Relaxed crystal structures

Y4CuSn3 (I-42m), relaxed in r2SCAN:
{"group": "I-42m", "cell": {"a": 7.634, "c": 7.045}, "sites": [["Y", "8i", 0.226, 0.226, 0.229], ["Cu", "2a", 0, 0, 0], ["Sn", "2b", 0, 0, 0.5], ["Sn", "4c", 0, 0.5, 0]]}

La2PtCuSn4 (I-42m), relaxed in r2SCAN:
{"group": "I-42m", "cell": {"a": 6.611, "c": 9.09}, "sites": [["Sn", "8i", 0.1657, 0.1657, 0.2476], ["Cu", "2a", 0, 0, 0], ["Pt", "2b", 0, 0, 0.5], ["La", "4c", 0, 0.5, 0]]}

La2PtCuSb4 (I-42m), no spin, relaxed in r2SCAN:
{"group": "I-42m", "cell": {"a": 6.959, "c": 8.528}, "sites": [["Sb", "8i", 0.157, 0.157, 0.2471], ["Cu", "2a", 0, 0, 0], ["Pt", "2b", 0, 0, 0.5], ["La", "4c", 0, 0.5, 0]]}

Ba2Pt4CuSn (I-42m), relaxed in r2SCAN:
{"group": "I-42m", "cell": {"a": 7.442, "c": 6.623}, "sites": [["Pt", "8i", 0.1915, 0.1915, 0.2484], ["Cu", "2a", 0, 0, 0], ["Sn", "2b", 0, 0, 0.5], ["Ba", "4c", 0, 0.5, 0]]}

Ca2Pt4CuSn (I4/mmm), no spin, relaxed in r2SCAN:
{"group": "I4/mmm", "cell": {"a": 6.028, "c": 7.765}, "sites": [["Ca", "4c", 0, 0.5, 0], ["Pt", "8f", 0.25, 0.25, 0.25], ["Cu", "2a", 0, 0, 0], ["Sn", "2b", 0, 0, 0.5]]}

Os2CuSnSb4 (I-42m), relaxed in r2SCAN:
{"group": "I-42m", "cell": {"a": 6.127, "c": 11.845}, "sites": [["Os", "4d", 0, 0.5, 0.25], ["Cu", "2a", 0, 0, 0], ["Sn", "2b", 0, 0, 0.5], ["Sb", "8i", 0.2252, 0.2252, 0.137]]}

Ir3CuSn4 (I-42m), relaxed in r2SCAN:
{"group": "I-42m", "cell": {"a": 5.597, "c": 13.008}, "sites": [["Ir", "4d", 0, 0.5, 0.25], ["Cu", "2a", 0, 0, 0], ["Ir", "2b", 0, 0, 0.5], ["Sn", "8i", 0.2499, 0.2499, 0.1262]]}

Ta2CuSnAs4 (I-42m), relaxed in r2SCAN:
{"group": "I-42m", "cell": {"a": 5.731, "c": 12.011}, "sites": [["Ta", "4d", 0, 0.5, 0.25], ["Cu", "2a", 0, 0, 0], ["Sn", "2b", 0, 0, 0.5], ["As", "8i", 0.2249, 0.2249, 0.1298]]}

Ta2CuSnAs4 (I-42m), no spin, relaxed in r2SCAN:
{"group": "I-42m", "cell": {"a": 5.745, "c": 11.954}, "sites": [["Ta", "4d", 0, 0.5, 0.25], ["Cu", "2a", 0, 0, 0], ["Sn", "2b", 0, 0, 0.5], ["As", "8i", 0.2243, 0.2243, 0.1306]]}

Ir2CuSn4P (I-42m), relaxed in r2SCAN:
{"group": "I-42m", "cell": {"a": 6.067, "c": 11.233}, "sites": [["Ir", "4d", 0, 0.5, 0.25], ["Cu", "2a", 0, 0, 0], ["P", "2b", 0, 0, 0.5], ["Sn", "8i", 0.2481, 0.2481, 0.1238]]}

Y2CuSnSb4 (I-42m), relaxed in r2SCAN:
{"group": "I-42m", "cell": {"a": 7.625, "c": 7.102}, "sites": [["Sb", "8i", 0.1936, 0.1936, 0.2322], ["Cu", "2a", 0, 0, 0], ["Sn", "2b", 0, 0, 0.5], ["Y", "4c", 0, 0.5, 0]]}

Y2CuAgSb4 (I-42m), no spin, relaxed in r2SCAN:
{"group": "I-42m", "cell": {"a": 6.941, "c": 8.126}, "sites": [["Sb", "8i", 0.1698, 0.1698, 0.2367], ["Cu", "2a", 0, 0, 0], ["Ag", "2b", 0, 0, 0.5], ["Y", "4c", 0, 0.5, 0]]}

Re2CuSnSb4 (I-42m), relaxed in r2SCAN:
{"group": "I-42m", "cell": {"a": 6.103, "c": 12.237}, "sites": [["Re", "4d", 0, 0.5, 0.25], ["Cu", "2a", 0, 0, 0], ["Sn", "2b", 0, 0, 0.5], ["Sb", "8i", 0.2245, 0.2245, 0.1357]]}
